Relaxed point defects in CuBSe2 (I-42d)

Each is one defect in a periodic cell, named by the atoms that it adds and removes. Nearby atoms may have rearranged, and its site needn't be the most stable one. Unless it was free, the lattice is the bulk crystal's, which may come from another functional.

Cd in place of one B atom (B11CdCu12Se24, charge -1), loosely relaxed in r2SCAN:
48
Lattice="-7.9308 2.6436 -4.8357 -2.6436 7.9308 4.8357 2.6436 7.9308 -4.8357" pbc="T T T"
Cu -5.361 7.827 -7.432
Se -3.792 9.306 -6.426
Se -6.879 11.878 -6.284
Se -6.601 6.374 -6.054
B -5.269 5.288 -4.866
Cd -5.276 10.576 -4.862
B -0.071 10.587 -4.867
B -5.246 15.788 -4.854
Cu 2.622 7.948 -4.821
Cu -2.772 7.962 -4.833
Cu -2.524 13.171 -4.76
Se -6.307 3.939 -3.681
Se -1.244 9.304 -3.707
Se -6.293 14.462 -3.658
Se -4.239 6.603 -3.619
Se 1.011 6.693 -3.608
Se -6.558 9.003 -3.365
Se -3.983 12.059 -3.318
B -5.17 2.554 -2.581
Cu -7.92 5.295 -2.55
B -0.155 8.039 -2.506
Cu -2.641 5.313 -2.42
B 0.005 13.213 -2.385
Cu -2.651 15.869 -2.409
B -5.365 7.781 -2.324
Cu -7.969 10.599 -2.314
B -5.184 13.312 -2.336
Cu -2.566 10.551 -2.209
Se -3.971 3.711 -1.274
Se -1.347 1.583 -1.199
Se -1.315 6.862 -1.203
Se -3.955 8.916 -1.196
Se -6.569 12.188 -1.222
Se -6.602 6.663 -1.129
Se -9.254 8.971 -1.135
Se -1.293 12.205 -1.104
Se -3.968 14.414 -1.099
Cu -5.174 10.622 -0.093
Cu -0.036 5.227 -0.019
B -2.637 7.901 0.018
B -2.649 13.297 0.011
Cu -0.085 10.586 0.082
Se -6.716 9.233 1.05
Se -1.639 3.985 1.166
Se -3.706 11.924 1.209
Se -3.692 6.622 1.269
Se -1.587 9.238 1.262
B -2.658 10.584 2.423

Cd in place of one B atom (B11CdCu12Se24, charge +1, atomic moments summing to 1.7 μB), loosely relaxed in r2SCAN:
48
Lattice="-7.9308 2.6436 -4.8357 -2.6436 7.9308 4.8357 2.6436 7.9308 -4.8357" pbc="T T T"
Cu -5.347 7.805 -7.444
Se -3.792 9.289 -6.429
Se -6.862 11.879 -6.283
Se -6.602 6.373 -6.054
B -5.276 5.293 -4.856
B -0.065 10.578 -4.874
Cu 2.62 7.949 -4.835
Cu -2.756 7.972 -4.849
Cd -5.259 10.563 -4.826
Se -6.312 3.937 -3.684
Se -1.229 9.299 -3.697
Se -6.289 14.462 -3.65
Se -4.235 6.609 -3.622
Se 1.025 6.688 -3.609
Se -6.57 9.002 -3.353
Se -3.981 12.098 -3.317
B -5.177 2.565 -2.583
Cu -7.942 5.3 -2.564
B -0.141 8.016 -2.487
Cu -2.651 5.315 -2.412
B 0.008 13.205 -2.397
B -5.356 7.784 -2.316
Cu -7.982 10.591 -2.312
B -5.2 13.324 -2.293
Cu -2.597 10.553 -2.239
Se -3.978 3.704 -1.271
Se -1.346 1.579 -1.21
Se -1.315 6.858 -1.199
Se -3.965 8.923 -1.189
Se -6.571 12.185 -1.209
Se -6.614 6.66 -1.142
Se -9.266 8.962 -1.142
Se -1.304 12.194 -1.128
Se -3.952 14.422 -1.09
Cu -5.177 10.62 -0.086
Cu -0.029 5.231 -0.014
B -7.886 7.868 -0.018
B -2.624 7.908 0.026
B -2.653 13.291 0.04
Cu -5.179 5.247 0.054
Cu -0.071 10.608 0.061
Se -6.718 9.226 1.054
Se -1.632 3.982 1.154
Se -3.71 11.929 1.219
Se -3.69 6.62 1.251
Se -1.579 9.248 1.258
Cu -5.287 7.929 2.414
B -2.664 10.589 2.426

Cd in place of one B atom (B11CdCu12Se24, atomic moments summing to 0.8 μB), loosely relaxed in r2SCAN:
48
Lattice="-7.9308 2.6436 -4.8357 -2.6436 7.9308 4.8357 2.6436 7.9308 -4.8357" pbc="T T T"
Cu -5.344 7.802 -7.452
Se -3.789 9.296 -6.438
Se -6.881 11.886 -6.278
Se -6.603 6.379 -6.051
B -5.268 5.294 -4.863
B -0.065 10.586 -4.87
Cu -2.767 7.975 -4.847
Cu 2.621 7.953 -4.831
Cd -5.261 10.573 -4.85
Se -6.307 3.94 -3.688
Se -1.236 9.301 -3.702
Se -4.235 6.607 -3.619
Se 1.02 6.692 -3.606
Se -6.271 14.455 -3.647
Se -6.562 9.009 -3.359
Se -3.968 12.094 -3.309
B -5.169 2.557 -2.594
Cu -7.935 5.297 -2.557
B -0.147 8.026 -2.492
Cu -2.651 5.309 -2.412
B 0.017 13.218 -2.394
Cu -2.647 15.867 -2.414
B -5.36 7.786 -2.325
Cu -7.975 10.599 -2.317
B -5.19 13.318 -2.289
Cu -2.566 10.563 -2.218
Se -3.978 3.702 -1.27
Se -1.347 1.582 -1.202
Se -1.315 6.859 -1.207
Se -3.957 8.924 -1.2
Se -6.57 12.186 -1.211
Se -6.604 6.665 -1.138
Se -9.252 8.964 -1.133
Se -1.298 12.212 -1.119
Se -3.951 14.423 -1.083
Cu -5.17 10.622 -0.093
Cu -0.035 5.236 -0.013
B -7.878 7.864 -0.015
B -2.625 7.91 0.015
B -2.652 13.294 0.039
Cu -5.165 5.253 0.065
Cu -0.075 10.628 0.074
Se -6.708 9.233 1.05
Se -1.633 3.986 1.16
Se -3.71 11.923 1.219
Se -3.685 6.629 1.26
Se -1.581 9.25 1.258
B -2.66 10.586 2.429
